Relaxed structures: Pm-3m RbAu(110) on P42/mnm SnO2(110)

3 cells of RbAu(110) on 3 of SnO2(110), with [1-11] along [1-10]; the film is strained by −3.0% and −4.1% in the plane and +2.0% along its normal. The learned potential PET-MAD placed the film on the substrate, for up to three pairs of terminations. DFT then relaxed up to 6 Å on each side of the interface, with the rest of the substrate held and the rest of the film rigid, and the same atoms of each slab alone.

The interface (24 Au, 72 O, 24 Rb and 36 Sn atoms), relaxed in r2SCAN+rVV10:
156
Lattice="0 6.7203 0 -9.6145 0 0 0 0 56" pbc="T T F"
O -6.411 0 6.726
O -3.206 0 6.726
O -0.001 0 6.726
O -8.012 2.111 7.899
O -4.807 2.111 7.899
O -1.602 2.111 7.899
O -8.013 4.6 7.896
O -4.808 4.6 7.896
O -1.603 4.6 7.896
Sn -8.012 6.716 7.891
Sn -4.808 6.716 7.891
Sn -1.603 6.716 7.891
Sn -6.411 3.356 8.161
Sn -3.206 3.356 8.161
Sn -0.001 3.356 8.161
O -9.613 6.716 9.339
O -6.408 6.716 9.339
O -3.203 6.716 9.339
O -6.41 3.359 10.154
O -3.205 3.359 10.154
O -0.001 3.359 10.154
O -8.012 1.313 11.432
O -4.807 1.313 11.432
O -1.602 1.313 11.432
O -8.012 5.403 11.433
O -4.807 5.403 11.433
O -1.603 5.403 11.433
Sn -6.41 6.718 11.385
Sn -3.205 6.718 11.385
Sn 0 6.718 11.385
Sn -8.012 3.358 11.474
Sn -4.808 3.358 11.474
Sn -1.603 3.358 11.474
O -6.41 3.36 12.731
O -3.205 3.36 12.731
O 0 3.36 12.731
O -6.41 0 13.479
O -3.205 0 13.479
O 0 0 13.479
Sn -8.012 0 14.785
Sn -4.807 0 14.785
Sn -1.602 0 14.785
O -8.012 2.054 14.785
O -4.807 2.054 14.785
O -1.602 2.054 14.785
Sn -6.41 3.36 14.785
Sn -3.205 3.36 14.785
Sn 0 3.36 14.785
O -8.012 4.666 14.785
O -4.807 4.666 14.785
O -1.602 4.666 14.785
O -6.41 0 16.091
O -3.205 0 16.091
O 0 0 16.091
O -6.41 3.36 16.839
O -3.205 3.36 16.839
O 0 3.36 16.839
Sn -6.41 0 18.145
Sn -3.205 0 18.145
Sn 0 0 18.145
O -8.012 1.306 18.145
O -4.807 1.306 18.145
O -1.602 1.306 18.145
Sn -8.012 3.36 18.145
Sn -4.807 3.36 18.145
Sn -1.602 3.36 18.145
O -8.012 5.414 18.145
O -4.807 5.414 18.145
O -1.602 5.414 18.145
O -6.41 3.36 19.451
O -3.205 3.36 19.451
O 0 3.36 19.451
O -6.41 0 20.199
O -3.205 0 20.199
O 0 0 20.199
Sn -4.809 0.008 21.408
Sn -8.039 0.004 21.529
Sn -1.577 0.003 21.513
O -8.011 2.053 21.508
O -4.807 2.056 21.475
O -1.609 2.053 21.503
Sn -6.404 3.363 21.518
Sn -3.212 3.362 21.519
Sn -0.003 3.36 21.526
O -8.013 4.674 21.52
O -4.805 4.677 21.501
O -1.608 4.674 21.518
O -6.366 0.017 22.748
O -3.24 0.023 22.745
O -0.015 0.029 22.901
O -6.367 3.338 23.565
O -3.242 3.335 23.576
O -0.016 3.334 23.57
Sn -6.408 0.001 24.72
Sn -3.227 0.002 24.708
O -7.925 5.413 24.799
O -7.922 1.295 24.946
Sn -8 3.363 24.909
Sn -1.624 3.376 24.931
O -1.702 5.43 24.883
O -4.815 1.256 25.037
Sn -4.813 3.344 24.967
O -1.718 1.286 25.081
O -4.813 5.469 25.091
Sn -0.002 6.695 25.083
O -0.007 3.334 26.182
O -6.409 3.412 26.215
O -3.22 3.402 26.231
Au -9.067 6.37 27.644
Rb -1.862 1.988 28.122
Rb -4.76 4.604 28.222
Rb -7.972 2.879 28.337
Au -5.128 1.019 29.286
Au -7.599 6.391 29.801
Au -9.275 1.38 31.33
Au -3.384 4.205 31.555
Au -5.72 5.805 31.598
Rb -2.867 0.794 31.814
Rb -9.609 4.757 31.819
Rb -6.287 2.543 31.924
Rb -7.819 0.413 34.708
Au -4.614 1.533 34.708
Rb -1.41 2.653 34.708
Au -7.819 3.773 34.708
Rb -4.614 4.894 34.708
Au -1.41 6.013 34.708
Rb -3.012 0.413 37.628
Au -9.422 1.533 37.628
Rb -6.217 2.653 37.628
Au -3.012 3.773 37.628
Rb -9.422 4.894 37.628
Au -6.217 6.013 37.628
Rb -7.819 0.413 40.547
Au -4.614 1.533 40.547
Rb -1.41 2.653 40.547
Au -7.819 3.773 40.547
Rb -4.614 4.894 40.547
Au -1.41 6.013 40.547
Rb -3.012 0.413 43.467
Au -9.422 1.533 43.467
Rb -6.217 2.653 43.467
Au -3.012 3.773 43.467
Rb -9.422 4.894 43.467
Au -6.217 6.013 43.467
Rb -7.816 0.422 46.294
Rb -1.407 2.662 46.294
Rb -4.611 4.902 46.294
Au -4.606 1.546 46.419
Au -7.811 3.786 46.419
Au -1.402 6.026 46.419
Au -9.415 1.55 49.086
Au -3.005 3.791 49.086
Au -6.21 6.031 49.086
Rb -3.005 0.428 49.328
Rb -6.209 2.668 49.328
Rb -9.414 4.908 49.328

The strained slab of Pm-3m RbAu(110) alone (24 Au and 24 Rb atoms), relaxed in r2SCAN+rVV10:
48
Lattice="0 6.7203 0 -9.6145 0 0 0 0 33.6" pbc="T T F"
Rb -7.993 0.394 6.56
Rb -1.584 2.634 6.56
Rb -4.789 4.874 6.56
Au -4.789 1.517 6.794
Au -7.994 3.757 6.794
Au -1.585 5.997 6.794
Au -9.6 1.508 9.47
Au -3.19 3.748 9.47
Au -6.395 5.988 9.47
Rb -3.192 0.385 9.587
Rb -6.396 2.626 9.587
Rb -9.601 4.866 9.587
Rb -8.001 0.379 12.419
Au -4.796 1.499 12.419
Rb -1.591 2.619 12.419
Au -8.001 3.739 12.419
Rb -4.796 4.859 12.419
Au -1.591 5.979 12.419
Rb -3.194 0.379 15.339
Au -9.604 1.499 15.339
Rb -6.399 2.619 15.339
Au -3.194 3.739 15.339
Rb -9.604 4.859 15.339
Au -6.399 5.979 15.339
Rb -8.001 0.379 18.259
Au -4.796 1.499 18.259
Rb -1.591 2.619 18.259
Au -8.001 3.739 18.259
Rb -4.796 4.859 18.259
Au -1.591 5.979 18.259
Rb -3.194 0.379 21.178
Au -9.604 1.499 21.178
Rb -6.399 2.619 21.178
Au -3.194 3.739 21.178
Rb -9.604 4.859 21.178
Au -6.399 5.979 21.178
Rb -7.998 0.388 24.006
Rb -1.588 2.628 24.006
Rb -4.793 4.868 24.006
Au -4.788 1.511 24.13
Au -7.993 3.751 24.13
Au -1.583 5.992 24.13
Au -9.597 1.516 26.797
Au -3.187 3.756 26.797
Au -6.392 5.997 26.797
Rb -3.186 0.394 27.04
Rb -6.391 2.634 27.04
Rb -9.596 4.874 27.04
